Relaxed structures: Fm-3m Au(111) on F-43m ZnTe(111)A

9 cells of Au(111) on 4 of ZnTe(111)A, with [1-10] along [10-1]; the film is strained by −1.3% and −1.3% in the plane and +1.9% along its normal. The learned potential PET-MAD placed the film on the substrate, for up to three pairs of terminations. DFT then relaxed up to 6 Å on each side of the interface, with the rest of the substrate held and the rest of the film rigid, and the same atoms of each slab alone.

The interface (Au45Te28Zn28), relaxed in r2SCAN+rVV10:
101
Lattice="8.606 0 0 4.303 7.453 0 0 0 48" pbc="T T F"
Te 4.363 2.514 6.518
Te 8.567 2.516 6.517
Te 6.464 6.159 6.514
Zn 6.464 3.732 7.631
Zn 0.505 0.29 7.668
Zn 3.817 0.288 7.665
Zn 2.161 3.158 7.663
Te 10.761 3.743 10.22
Te 8.62 7.446 10.224
Te 12.898 7.447 10.224
Te 6.459 3.728 10.256
Zn 2.152 1.244 11.114
Zn 6.455 1.262 11.107
Zn 4.322 4.961 11.107
Zn 8.593 4.961 11.107
Te 2.152 1.242 13.742
Te 6.455 1.242 13.742
Te 4.303 4.969 13.742
Te 8.606 4.969 13.742
Zn 4.303 2.484 14.62
Zn 8.606 2.484 14.62
Zn 6.455 6.211 14.62
Zn 10.758 6.211 14.62
Te 4.303 2.484 17.255
Te 8.606 2.484 17.255
Te 6.455 6.211 17.255
Te 10.758 6.211 17.255
Zn 0 0 18.134
Zn 4.303 0 18.134
Zn 2.152 3.726 18.134
Zn 6.455 3.726 18.134
Te 0 0 20.769
Te 4.303 0 20.769
Te 2.151 3.726 20.769
Te 6.455 3.726 20.769
Zn 2.152 1.242 21.647
Zn 6.455 1.242 21.647
Zn 4.303 4.969 21.647
Zn 8.606 4.969 21.647
Te 2.152 1.242 24.282
Te 6.455 1.242 24.282
Te 4.303 4.969 24.282
Te 8.606 4.969 24.282
Zn 8.602 2.485 25.046
Zn 4.325 2.492 25.205
Zn 6.456 6.185 25.193
Zn 10.739 6.218 25.225
Te 8.207 2.739 27.589
Te 4.354 2.459 27.878
Te 6.481 6.194 27.86
Te 10.669 6.251 27.907
Zn 8.581 0.164 28.137
Zn 10.632 3.639 28.141
Zn 8.56 7.448 29.315
Zn 5.755 4.133 29.493
Te 1.5 1.551 29.994
Au 5.769 0.769 31.45
Au 8.642 5.72 31.395
Au 4.341 3.267 31.64
Au 7.185 3.268 31.57
Au 11.506 5.732 31.649
Au 5.768 5.712 31.654
Au 3.087 0.647 31.885
Au 8.469 0.694 31.852
Au 10.051 3.425 31.855
Au 5.842 2.442 34.088
Au 2.99 2.464 34.125
Au 8.684 2.465 34.141
Au 4.409 4.94 34.133
Au 7.287 4.947 34.081
Au 10.128 4.956 34.141
Au 5.833 7.404 34.122
Au 8.73 7.41 34.17
Au 11.544 7.416 34.16
Au 1.611 1.662 36.514
Au 4.479 1.662 36.514
Au 7.348 1.662 36.514
Au 3.045 4.146 36.514
Au 5.913 4.146 36.514
Au 8.782 4.146 36.514
Au 4.479 6.631 36.514
Au 7.348 6.631 36.514
Au 10.216 6.631 36.514
Au 3.045 0.829 38.935
Au 5.914 0.829 38.935
Au 8.782 0.829 38.935
Au 4.479 3.313 38.935
Au 7.348 3.313 38.935
Au 10.217 3.313 38.935
Au 5.914 5.798 38.935
Au 8.782 5.798 38.935
Au 11.651 5.798 38.935
Au 1.612 0.002 41.417
Au 4.481 0.002 41.417
Au 7.349 0.002 41.417
Au 3.046 2.487 41.417
Au 5.915 2.487 41.417
Au 8.784 2.487 41.417
Au 4.481 4.971 41.417
Au 7.349 4.971 41.417
Au 10.218 4.971 41.417

The strained slab of Fm-3m Au(111) alone (Au45), relaxed in r2SCAN+rVV10:
45
Lattice="8.606 0 0 4.303 7.453 0 0 0 23.04" pbc="T T F"
Au 2.876 0.757 6.69
Au 5.744 0.757 6.689
Au 8.613 0.757 6.69
Au 4.31 3.241 6.69
Au 7.179 3.241 6.69
Au 10.047 3.241 6.69
Au 5.744 5.726 6.69
Au 8.613 5.726 6.69
Au 11.482 5.726 6.689
Au 2.889 2.419 9.123
Au 5.758 2.419 9.123
Au 8.626 2.419 9.123
Au 4.323 4.903 9.123
Au 7.192 4.903 9.123
Au 10.061 4.903 9.123
Au 5.758 7.387 9.123
Au 8.626 7.388 9.123
Au 11.495 7.387 9.123
Au 1.495 1.611 11.523
Au 4.364 1.611 11.523
Au 7.232 1.611 11.523
Au 2.929 4.095 11.523
Au 5.798 4.095 11.523
Au 8.667 4.095 11.523
Au 4.364 6.58 11.523
Au 7.232 6.58 11.523
Au 10.101 6.58 11.523
Au 2.929 0.778 13.944
Au 5.798 0.778 13.944
Au 8.667 0.778 13.944
Au 4.364 3.263 13.944
Au 7.232 3.263 13.944
Au 10.101 3.263 13.944
Au 5.798 5.747 13.944
Au 8.667 5.747 13.944
Au 11.536 5.747 13.944
Au 2.931 2.436 16.426
Au 5.799 2.436 16.426
Au 8.668 2.436 16.426
Au 4.365 4.92 16.426
Au 7.234 4.92 16.426
Au 10.102 4.92 16.426
Au 5.799 7.404 16.426
Au 8.668 7.404 16.426
Au 11.537 7.404 16.426
